Relaxed surfaces of La3YO6 (R-3)

Miller indices refer to the conventional cell with roughly a = 10.2 Å, c = 11.9 Å. A slab's termination, or an adsorbate's site, needn't be the most stable one. Unless it was free, the lattice is the bulk crystal's, which may come from another functional.

A (21-34) slab (30 La, 60 O and 10 Y atoms), relaxed in r2SCAN:
100
Lattice="7.0528 0 0 0.488 22.528 0 0 0 25.5699" pbc="T T F"
La 4.861 3.256 8.031
O 4.515 11.231 7.974
La 0.242 7.143 8.101
O 6.05 13.725 8.112
O 6.629 4.985 8.241
La 3.746 13.553 8.299
O 1.532 21.966 8.33
O 2.808 2.518 8.418
O 2.439 7.504 8.45
Y 6.63 11.667 8.466
Y 3.05 0.224 8.64
O 5.186 1.149 8.605
O 4.037 15.79 8.573
O 6.909 18.224 8.587
O 0.264 9.487 8.663
La 2.779 9.93 8.689
O 3.976 20.613 8.791
O 1.783 12.101 8.865
La 6.421 15.988 8.86
La 1.675 19.706 8.93
La 6.872 0.416 10.025
O 4.366 4.442 10.02
La 5.223 19.228 10.023
O 6.001 7.115 10.054
La 3.516 6.695 10.383
O 1.106 15.344 10.423
Y 6.53 4.907 10.522
O 2.909 18.373 10.525
O 2.313 0.673 10.63
O 3.736 9.204 10.637
O 6.449 11.666 10.629
Y 3.27 16.17 10.627
O 7.244 20.542 10.558
La 2.458 3.08 10.716
O 3.657 13.793 10.687
O 7.082 2.791 10.876
O 5.463 16.76 10.907
O 1.606 5.459 11.029
La 6.234 9.28 10.971
La 1.381 13.066 11.16
O 4.671 20.251 12.225
O 5.719 0.327 12.292
La 4.903 12.576 12.277
O 0.867 8.737 12.535
La 7.159 16.36 12.496
O 6.225 5.064 12.748
O 2.637 11.719 12.744
La 3.785 22.491 12.655
O 3.506 2.478 12.767
O 3.439 7.189 12.826
Y 3.038 9.454 12.785
O 6.905 13.843 12.821
O 2.571 16.43 12.803
Y 6.809 20.718 12.785
La 2.78 18.945 12.915
O 5.21 10.171 13.035
La 5.97 2.548 13.074
La 1.174 6.332 13.293
O 7.411 18.58 13.278
O 1.894 21.184 13.345
La 4.696 5.841 14.41
O 4.47 13.449 14.54
La 6.895 9.627 14.599
O 0.614 2.147 14.663
O 6.047 16.117 14.694
Y 2.807 2.737 14.943
O 2.42 5.115 14.883
O 6.68 7.242 14.941
O 2.341 9.703 14.933
La 3.619 15.828 14.854
O 3.764 18.235 14.94
O 3.168 0.535 15.045
Y 6.6 14.001 15.048
O 6.374 20.893 15.012
O 4.971 3.563 15.147
La 2.561 12.213 15.187
O 7.128 11.793 15.516
La 6.257 18.492 15.545
La 1.341 22.208 15.547
O 1.711 14.465 15.55
La 4.89 21.729 16.64
La 6.709 2.919 16.71
O 4.294 6.807 16.705
O 2.589 20.822 16.779
La 3.298 8.978 16.881
O 5.813 9.42 16.907
Y 3.027 18.684 16.93
O 6.221 0.683 16.983
O 2.04 3.118 16.997
O 0.891 17.759 16.965
Y 6.5 7.241 17.104
O 3.638 11.403 17.12
O 3.269 16.389 17.152
O 5.033 19.469 17.24
La 2.331 5.355 17.271
O 6.5 13.922 17.328
O 7.08 5.183 17.458
La 5.835 11.764 17.469
La 1.216 15.651 17.539
O 1.562 7.676 17.596

A (0001) slab (36 La, 72 O and 12 Y atoms), relaxed in r2SCAN:
120
Lattice="10.1453 0 0 0 17.5721 0 0 0 27.4256" pbc="T T F"
Y 0.01 0.011 7.797
O 8.42 0.234 8.86
O 1.068 1.368 8.898
O 8.89 4.17 8.919
O 2.011 5.547 8.899
O 9.355 7.721 8.93
O 3.836 13.07 8.865
O 7.111 14.426 8.89
O 0.667 15.981 8.883
O 4.285 16.561 8.877
La 5.941 0.463 9.348
La 2.512 3.459 9.387
O 5.814 6.97 9.398
O 6.235 10.353 9.373
La 1.739 13.671 9.36
La 6.746 4.939 9.473
O 3.108 9.029 9.453
La 0.839 9.223 9.539
La 7.549 12.16 9.452
Y 10.124 5.865 9.816
Y 5.082 14.631 9.779
La 9.159 2.338 10.249
La 3.6 6.878 10.187
La 7.439 8.483 10.157
La 4.13 10.994 10.163
La 8.615 15.547 10.226
La 2.518 17.256 10.247
O 3.974 1.527 10.272
O 6.796 2.52 10.321
O 4.433 4.466 10.27
O 9.03 10.433 10.318
O 1.698 11.543 10.253
O 9.572 13.435 10.3
O 0.835 3.823 10.922
O 2.958 14.947 10.904
O 6.368 16.399 10.893
O 8.127 6.009 10.995
O 1.173 7.416 11.029
O 5.897 12.86 10.983
Y 0.009 11.76 11.734
Y 5.062 2.892 11.753
O 9.352 1.836 12.591
O 3.846 7.18 12.606
O 7.062 8.515 12.585
O 4.313 10.651 12.582
O 8.936 15.989 12.564
O 1.983 17.335 12.565
O 6.163 4.287 13.137
O 0.672 10.084 13.091
O 5.719 1.296 13.224
O 3.333 3.126 13.168
O 8.405 12.014 13.153
O 1.078 13.122 13.192
La 6.645 16.662 13.239
La 0.965 3.495 13.258
La 7.635 6.245 13.259
La 1.572 7.831 13.288
La 5.996 12.285 13.255
La 2.553 14.978 13.253
Y 0 0 13.713
Y 5.073 8.786 13.713
La 8.573 9.741 14.137
La 3.5 0.91 14.186
La 7.592 2.594 14.172
O 9.068 4.451 14.233
La 4.149 5.287 14.171
La 2.51 11.327 14.167
La 9.18 14.077 14.167
O 4.427 16.276 14.202
O 1.741 5.558 14.273
O 9.474 7.488 14.335
O 3.982 13.285 14.289
O 6.813 14.446 14.257
O 5.832 6.921 14.844
O 3.084 9.057 14.841
O 6.299 10.392 14.819
O 0.794 15.736 14.835
O 8.162 0.238 14.86
O 1.21 1.583 14.862
Y 10.136 5.812 15.691
Y 5.083 14.68 15.673
O 4.249 4.712 16.443
O 8.972 10.156 16.397
O 2.018 11.563 16.431
O 3.778 1.173 16.532
O 7.187 2.626 16.522
O 9.311 13.75 16.503
O 0.573 4.137 17.125
O 1.115 7.139 17.108
O 3.35 15.052 17.105
La 7.627 0.316 17.179
La 1.531 2.025 17.199
O 8.447 6.029 17.173
La 6.546 10.694 17.239
O 5.712 13.107 17.155
La 0.986 15.234 17.177
O 6.172 16.046 17.153
La 6.015 6.578 17.263
La 2.706 9.089 17.269
Y 5.063 2.941 17.647
Y 0.022 11.707 17.61
La 9.306 8.349 17.887
La 2.596 5.412 17.973
O 7.037 8.543 17.973
O 4.331 10.602 18.028
La 3.399 12.633 17.952
La 7.633 14.113 18.039
La 8.406 3.901 18.065
O 3.91 7.219 18.053
La 4.204 17.109 18.077
O 5.861 1.011 18.548
O 9.478 1.591 18.542
O 3.034 3.146 18.536
O 0.791 9.851 18.495
O 8.134 12.025 18.526
O 1.255 13.402 18.507
O 9.077 16.204 18.528
O 6.309 4.502 18.56
O 1.725 17.338 18.565
Y 10.135 17.562 19.629

A (11-23) slab (24 La, 48 O and 8 Y atoms), relaxed in r2SCAN with the first 31 atoms held:
80
Lattice="7.0528 0 0 0.244 15.9855 0 0 0 27.78" pbc="T T F"
O 4.415 6.125 11.587
La 3.532 8.417 11.656
La 6.239 11.05 11.856
Y 6.565 6.662 12.07
La 6.891 2.273 12.283
La 2.545 4.906 12.483
O 2.332 2.449 12.619
O 1.662 7.199 12.552
La 4.913 14.504 12.641
O 0.116 4.603 12.807
O 6.908 15.899 12.973
O 2.641 13.721 13.213
O 0.871 10.725 13.497
Y 3.038 11.491 13.623
O 5.206 12.256 13.748
O 3.435 9.26 14.032
O 6.221 7.082 14.272
O 5.716 2.392 14.438
O 3.501 4.546 14.626
La 1.164 8.477 14.605
O 4.415 15.783 14.693
La 3.288 2.089 14.762
La 5.995 4.723 14.962
Y 6.321 0.334 15.176
La 6.891 11.931 15.389
La 2.545 14.564 15.589
O 1.418 0.871 15.658
La 4.669 8.177 15.747
O 2.332 12.107 15.725
O 7.169 14.261 15.913
O 6.664 9.572 16.079
O 3.481 5.595 7.978
O 6.613 3.6 8.194
O 6.009 15.066 8.345
O 3.755 1.195 8.529
La 1.447 4.909 8.497
O 4.494 12.586 8.616
La 3.698 14.922 8.555
La 6.133 1.401 8.767
Y 6.612 13.098 9.021
La 0.231 8.656 9.271
O 1.765 13.572 9.34
La 4.9 4.814 9.441
O 0.239 10.969 9.512
La 2.779 11.419 9.533
O 7.021 6.354 9.738
O 2.368 9.007 9.685
O 2.622 3.992 10.182
O 0.855 1.012 10.387
Y 3.03 1.808 10.551
O 5.199 2.52 10.65
O 3.655 15.493 10.883
O 6.029 8.74 11.205
O 6.471 13.359 11.161
O 3.774 10.91 11.531
La 1.384 14.829 11.517
O 2.411 7.441 16.275
O 0.646 4.466 16.531
Y 2.834 5.141 16.748
O 4.986 5.967 16.812
O 3.258 2.937 17.082
O 6.043 0.758 17.363
O 5.738 11.98 17.606
O 3.764 14.158 17.566
La 0.945 2.209 17.699
O 4.207 9.416 17.853
La 3.107 11.757 17.861
Y 6.395 9.914 18.215
La 6.304 14.27 18.225
La 6.73 5.575 18.479
O 1.482 10.295 18.534
La 2.289 8.112 18.626
O 2.017 5.792 18.689
La 4.581 1.79 18.802
O 7.009 7.881 18.834
O 6.307 3.316 19.006
O 1.39 13.556 18.968
O 2.251 0.984 19.098
Y 2.954 14.969 19.414
O 5.019 15.524 19.76

A (21-31) slab (24 La, 48 O and 8 Y atoms), relaxed in r2SCAN with the first 31 atoms held:
80
Lattice="7.0528 0 0 -0.7321 15.5335 0 0 0 28.272" pbc="T T F"
La 3.532 5.563 11.922
La 1.164 8.512 11.925
Y 3.282 1.313 12.088
La 4.669 9.647 12.251
La 2.301 12.596 12.254
La 5.751 15.071 12.49
O -0.128 12.913 12.563
O 3.257 14.731 12.66
O 1.115 1.171 12.851
O 2.397 10.203 13.046
O 1.662 6.433 13.16
O 6.221 8.149 13.313
Y 6.565 5.938 13.686
O -0.144 3.728 14.059
O 4.415 5.444 14.213
O 3.679 1.674 14.327
O 4.962 10.706 14.522
O 2.088 12.679 14.713
O 5.472 14.497 14.809
La -0.406 12.339 14.882
La 1.408 2.229 15.122
La 3.044 14.814 15.119
Y 2.794 10.564 15.284
La 4.913 3.365 15.447
La 2.545 6.314 15.45
La 5.995 8.789 15.687
O 0.116 6.631 15.76
O 3.501 8.449 15.856
O 0.627 10.422 16.047
O 2.641 3.921 16.242
O 1.906 0.15 16.356
O 4.41 2.307 8.012
O 3.137 14.117 8.161
O 5.284 7.83 8.388
O 2.32 9.691 8.359
O 5.706 11.436 8.472
La -0.119 9.418 8.56
La 3.403 11.757 8.687
La 1.058 14.635 8.832
La 5.038 0.498 9.044
Y 3.171 7.718 9.029
La 2.77 3.386 9.063
La 6.253 5.776 9.305
O 0.461 3.798 9.39
O 3.742 5.522 9.426
O 0.931 7.425 9.616
O 2.79 0.816 9.904
O 1.409 12.656 9.925
O 6.079 14.468 10.023
Y 6.295 12.228 10.484
O -0.367 10.006 10.845
O 4.146 11.714 10.955
O 3.442 7.962 11.152
O 5.435 1.463 11.278
O 2.629 3.411 11.45
O 5.959 5.287 11.549
La 0.092 3.094 11.668
O 6.461 1.871 16.456
Y 6.074 15.187 16.903
O 6.375 12.974 17.193
O 3.922 14.772 17.362
O 3.222 10.95 17.454
O 5.167 4.361 17.693
O 2.426 6.375 17.896
O 5.624 8.402 18.007
La 3.248 8.542 18.239
La -0.167 5.986 18.259
Y 2.971 4.143 18.366
La 0.921 11.614 18.352
La 4.402 12.565 18.59
La 2.745 0.077 18.66
La 6.228 2.409 18.818
O 0.403 0.415 18.867
O 0.862 3.935 18.904
O 3.804 2.154 18.992
O 2.268 13.296 19.226
O 1.431 9.451 19.322
O 5.927 11.104 19.591
Y 6.531 8.973 19.914
O 6.46 6.905 20.21

A (12-32) slab (24 La, 48 O and 8 Y atoms), relaxed in r2SCAN:
80
Lattice="9.8001 0 0 -0.3512 12.3509 0 0 0 26.8143" pbc="T T F"
La 0.663 6.911 8.073
La 7.756 0.374 8.374
O 0.158 4.819 8.356
O 5.661 7.696 8.449
O 8.724 10.832 8.419
O 5.799 1.446 8.663
O 2.451 0.886 8.894
La 1.47 2.933 9.132
O 2.488 7.084 9.115
La 7.189 9.055 9.138
Y 4.003 12.187 9.218
Y 4.546 6.104 9.292
O 6.039 11.139 9.47
O 6.253 4.753 9.557
O 2.713 10.459 9.613
O 9.317 1.314 9.723
O 9.021 7.376 9.714
O 3.359 4.106 9.84
La 0.682 11.573 9.9
La 8.337 4.983 10.308
La 5.353 2.864 10.587
La 2.693 8.659 11.053
O 4.715 0.484 11.243
O 0.615 3.669 11.189
O 4.212 6.655 11.376
O 7.123 9.049 11.52
O 0.588 9.824 11.554
O 7.464 3.202 11.749
Y 9.269 1.836 11.981
La 2.468 4.959 11.999
Y 9.124 8.038 11.967
La 5.963 11.133 11.951
O 1.286 0.474 12.15
O 7.827 6.21 12.345
O 1.286 7.016 12.38
O 4.28 9.459 12.646
O 4.065 3.197 12.7
O 7.866 12.293 12.726
La 5.779 7.505 12.894
La 3.388 0.868 13.185
La 0.108 11.035 13.629
La 7.516 4.398 13.92
O 9.23 8.706 14.114
O 5.078 11.961 14.088
O 9.015 2.444 14.169
O 2.21 4.887 14.435
O 5.468 5.693 14.469
O 2.209 11.429 14.665
Y 4.171 3.865 14.848
La 1.027 6.944 14.816
Y 4.026 10.067 14.833
La 7.332 0.77 14.863
O 5.832 8.701 15.065
O 2.907 2.079 15.26
O 6.173 2.854 15.294
O 9.083 5.248 15.438
O 2.88 8.234 15.625
O 8.58 11.419 15.571
La 0.802 3.244 15.761
La 7.942 9.039 16.227
La 4.958 6.92 16.506
La 2.814 0.33 16.914
O 0.136 7.797 16.974
O 4.274 4.527 17.1
O 3.979 10.589 17.091
O 0.782 1.444 17.201
O 7.256 0.764 17.345
O 7.042 7.15 17.257
Y 8.749 5.799 17.522
Y 8.941 12.067 17.596
La 6.106 2.848 17.677
O 1.007 4.819 17.699
La 2.026 8.97 17.683
O 1.044 11.017 17.921
O 7.497 10.457 18.151
O 4.571 1.071 18.395
O 7.635 4.207 18.365
La 5.54 11.529 18.44
O 3.337 7.084 18.459
La 2.832 4.992 18.741
